Relaxed structures: amorphous SiO2/HfO2 with an oxide layer of 50% Na and 50% V

Each slab has the added oxide between SiO2 below and HfO2 above. Learned potentials melted, quenched and relaxed it. DFT then relaxed only its middle, for up to 12 steps.

A slab (Hf24Na4O108Si24V4), relaxed in r2SCAN:
164
Lattice="10.5 0 0 0 10.5 0 0 0 29" pbc="T T F"
O 7.371 4.934 5.392
O 4.651 5.591 5.364
O 1.428 1.684 5.639
O 9.384 2.866 5.634
O 2.756 3.813 5.6
O 6.246 7.569 5.579
O 9.777 0.232 5.904
Si 6.162 5.963 5.881
O 4.251 1.66 6.066
Si 10.389 1.69 6.208
O 6.855 2.518 6.244
Si 8.045 3.649 6.22
Si 3.29 5.213 6.183
O 2.093 6.323 6.195
O 6.211 10.37 6.205
Si 2.782 2.344 6.288
O 8.3 8.687 6.352
O 0.492 8.458 6.542
Si 6.706 8.83 6.525
Si 5.757 1.38 6.679
Si 9.676 9.382 6.787
Si 1.117 7.121 7.234
O 6.214 5.723 7.487
O 8.59 4.231 7.66
O 3.717 4.89 7.713
O 10.267 6.33 7.719
O 10.495 1.789 7.839
O 2.528 2.356 7.907
O 6.161 8.542 8.022
O 5.701 1.542 8.292
O 9.468 9.701 8.358
O 0.676 4.146 8.524
Si 9.78 4.975 8.486
Si 5.046 5.304 8.518
O 2.06 7.514 8.505
Si 1.121 2.605 8.681
Si 5.353 8.129 9.333
O 5.612 4.067 9.357
O 4.815 6.59 9.447
O 4.025 9.069 9.352
Si 5.565 2.449 9.629
Si 2.493 8.59 9.649
O 1.355 9.713 9.573
Si 10.225 9.604 9.802
O 9.22 5.501 9.915
O 1.025 2.189 10.207
O 4.212 2.237 10.481
O 9.951 8.088 10.497
O 9.789 0.394 10.597
O 6.822 2.301 10.61
O 6.356 8.16 10.6
Si 9.853 6.543 11.037
O 2.624 8.143 11.242
Na 6.654 4.988 11.291
Si 10.488 1.762 11.442
O 7.231 10.404 11.379
O 0.752 5.926 11.545
O 2.775 4.24 11.569
Si 7.485 1.442 11.831
O 8.936 2.151 11.929
Si 3.792 3.018 11.858
Si 6.532 9.083 11.921
O 0.432 3.348 12.326
O 8.777 6.329 12.252
O 0.799 0.769 12.443
Si 1.399 4.64 12.374
O 5.099 3.722 12.548
O 4.994 9.248 12.478
O 3.199 1.893 12.832
V 3.38 8.647 12.754
O 7.43 8.4 13.063
O 6.819 1.548 13.279
Si 2.021 0.983 13.431
O 6.391 5.973 13.377
Si 7.713 6.83 13.389
O 2.619 9.935 13.568
Na 9.146 3.681 13.678
O 3.354 7.391 13.797
O 1.709 5.116 13.899
V 5.476 4.003 14.314
O 1.514 1.498 14.829
O 7.097 3.897 14.867
O 8.425 6.715 14.873
O 5.009 2.552 14.981
O 9.051 1.941 15.114
O 4.349 5.088 15.143
Hf 7.076 1.633 15.272
Hf 2.618 6.156 15.443
Na 5.855 6.748 15.747
O 0.596 6.901 15.715
O 7.458 10.244 15.763
Hf 0.071 1.283 16.138
V 9.536 6.717 16.244
O 0.628 9.721 16.206
O 3.588 7.576 16.596
Na 4.254 3.686 17.082
O 9.448 5.205 17.125
O 6.611 2.358 17.199
O 2.186 5.158 17.244
O 1.572 2.238 17.307
O 9.038 7.973 17.254
O 6.12 5.17 17.428
O 9.487 2.788 17.59
Hf 7.616 9.51 17.555
O 5.69 10.435 17.597
O 9.535 0.146 17.664
O 2.519 10.183 17.77
Hf 7.672 3.995 17.913
O 6.258 7.967 17.903
Hf 4.286 9.015 17.947
V 0.867 9.465 17.877
Hf 0.646 3.917 18.042
O 1.235 7.893 18.338
O 4.113 2.374 18.861
Hf 5.844 1.366 19.047
Hf 2.452 1.328 19.11
Hf 2.518 6.325 19.068
Hf 5.823 6.291 19.074
Hf 9.348 1.46 19.238
O 4.079 7.665 19.346
O 7.626 2.564 19.437
O 7.654 10.457 19.422
O 0.895 5.187 19.542
O 4.14 5.16 19.479
O 7.514 5.213 19.528
O 0.666 10.405 19.478
O 0.67 2.525 19.568
O 4.176 10.436 19.609
O 2.416 1.092 21.216
O 5.91 1.09 21.21
O 9.419 1.093 21.208
O 2.416 6.34 21.212
O 5.913 6.341 21.212
O 9.417 6.344 21.21
O 2.414 3.818 21.406
O 5.911 3.819 21.401
O 9.413 3.821 21.403
O 2.416 9.067 21.404
O 5.912 9.069 21.408
O 9.416 9.073 21.404
Hf 0.663 4.938 21.696
Hf 4.162 4.939 21.697
Hf 7.663 4.938 21.695
Hf 0.667 10.189 21.697
Hf 4.164 10.188 21.701
Hf 7.664 10.187 21.695
Hf 2.413 2.354 22.798
Hf 5.912 2.353 22.791
Hf 9.413 2.352 22.791
Hf 2.414 7.603 22.795
Hf 5.914 7.602 22.796
Hf 9.415 7.605 22.792
O 0.664 1.064 23.167
O 4.165 1.065 23.17
O 7.665 1.063 23.161
O 0.661 3.505 23.221
O 4.164 3.506 23.223
O 7.661 3.503 23.217
O 0.664 6.315 23.164
O 4.163 6.313 23.167
O 7.665 6.314 23.164
O 0.664 8.756 23.222
O 4.162 8.755 23.228
O 7.664 8.754 23.221

A slab (Hf24Na4O108Si24V4), relaxed in r2SCAN:
164
Lattice="10.5 0 0 0 10.5 0 0 0 29" pbc="T T F"
O 0.847 8.879 5.153
O 0.932 1.259 5.369
O 0.265 6.257 5.48
O 2.784 7.264 5.495
Si 1.23 7.497 5.923
Si 0.783 10.255 6.004
O 1.045 3.868 6.074
O 8.918 4.305 6.142
O 5.348 8.243 6.105
O 4.71 5.647 6.233
Si 10.377 4.962 6.387
Si 4.135 7.156 6.352
Si 1.398 2.364 6.497
O 9.794 10.191 6.6
O 8.168 1.87 6.723
O 2.973 2.084 6.799
O 4.761 0.127 6.889
O 6.418 3.913 6.92
O 2.071 10.156 7.022
Si 7.937 3.423 7.097
O 7.31 9.97 7.105
Si 5.804 9.42 7.173
Si 8.584 0.428 7.347
Si 3.33 0.616 7.429
Si 5.347 4.935 7.548
O 1.03 7.616 7.553
O 0.608 2.029 7.878
O 10.328 5.417 7.949
O 3.703 7.353 7.911
O 4.253 4.157 8.458
O 5.888 6.121 8.571
O 8.192 3.64 8.67
Si 0.256 6.779 8.717
O 5.713 8.797 8.677
O 9.165 0.664 8.869
O 3.46 0.611 9.036
Si 4.938 7.411 8.967
Si 10.479 1.487 9.271
O 9.429 7.592 9.283
O 2.44 2.809 9.92
Si 3.737 3.786 9.949
O 1.336 6.666 9.975
O 1.067 0.596 10.071
Si 2.548 1.205 10.203
O 10.066 2.696 10.233
Si 8.799 3.692 10.155
O 9.382 5.17 10.479
O 4.636 7.409 10.531
O 4.887 2.97 10.743
Si 8.596 7.825 10.675
O 3.244 5.058 10.82
O 8.117 9.368 10.831
O 7.213 6.96 10.942
O 6.093 0.71 11.245
Si 2.087 6.072 11.312
O 7.808 3.319 11.383
O 3.388 0.929 11.543
Si 4.866 1.658 11.715
Si 5.806 7.362 11.682
O 9.617 7.324 11.884
Si 7.013 10.022 11.852
Si 9.834 5.701 11.951
O 0.898 5.314 12.155
O 6.008 8.838 12.308
O 2.715 7.029 12.505
O 0.041 0.021 12.585
O 5.24 6.396 12.83
Si 8.19 3.541 12.979
O 7.804 0.101 13.125
O 8.926 5 13.056
O 4.803 2.063 13.254
O 9.356 2.475 13.383
V 9.425 0.693 13.536
Na 0.965 8.613 13.55
Si 3.86 6.655 13.709
Na 2.728 3.273 13.905
O 6.878 3.437 13.863
O 3.496 5.394 14.646
V 5.657 2.476 14.838
O 4.101 7.771 14.856
O 9.807 0.23 15.087
O 0.621 7.059 15.276
O 6.02 0.969 15.391
O 4.245 2.954 15.605
O 8.375 4.908 15.565
O 1.583 2.277 15.689
Na 0.053 4.84 15.77
O 1.636 9.478 16.035
Na 4.555 9.647 16.052
O 6.73 3.094 16.492
O 6.225 5.952 16.532
Hf 4.261 6.361 16.509
Hf 0.733 0.734 16.581
V 1.098 7.912 16.602
V 7.425 4.715 16.832
Hf 2.775 2.961 17.23
O 2.43 7.131 17.352
O 1.216 4.249 17.541
O 6.42 9.907 17.454
Hf 6.433 1.374 17.638
O 3.956 4.683 17.606
O 9.674 1.053 17.678
O 10.322 8.088 17.755
O 4.488 1.521 17.941
O 4.721 7.797 17.974
O 2.006 1.204 18.067
O 8.795 4.74 18.052
O 6.39 4.571 18.969
Hf 6.375 8.686 18.98
O 7.489 1.81 19.188
O 2.657 3.195 19.43
Hf 1.025 4.496 19.441
O 7.718 7.064 19.39
O 8.119 9.619 19.431
O 2.699 9.588 19.544
Hf 3.467 0.95 19.619
Hf 9.243 1.036 19.584
Hf 4.403 4.516 19.625
Hf 3.387 7.733 19.608
Hf 9.506 8.164 19.608
Hf 8.034 5.125 19.799
O 2.471 5.93 19.751
O 10.298 2.881 20.097
O 10.176 6.139 20.084
O 5.163 9.796 20.082
O 4.96 2.692 20.236
O 5.003 6.471 20.193
O 10.441 9.854 20.176
O 3.784 1.061 21.763
O 9.031 1.059 21.759
O 3.779 4.553 21.765
O 9.029 4.553 21.767
O 9.031 8.05 21.765
O 3.783 8.052 21.766
O 1.057 1.056 21.96
O 6.308 1.054 21.955
O 1.055 4.555 21.968
O 6.306 4.553 21.962
O 1.057 8.052 21.963
O 6.307 8.053 21.96
Hf 5.191 2.804 22.248
Hf 5.192 6.302 22.249
Hf 5.195 9.805 22.249
Hf 10.445 9.804 22.247
Hf 10.442 2.804 22.252
Hf 10.442 6.304 22.255
Hf 2.529 1.055 23.347
Hf 7.779 1.055 23.344
Hf 7.777 8.052 23.348
Hf 2.528 4.553 23.352
Hf 7.777 4.553 23.35
Hf 2.528 8.052 23.35
O 3.82 2.804 23.721
O 9.071 2.803 23.724
O 3.819 6.303 23.72
O 9.069 6.304 23.725
O 3.822 9.806 23.719
O 9.071 9.806 23.714
O 1.379 2.802 23.779
O 6.63 2.803 23.773
O 1.379 6.306 23.783
O 6.629 6.304 23.776
O 1.382 9.805 23.773
O 6.632 9.806 23.773
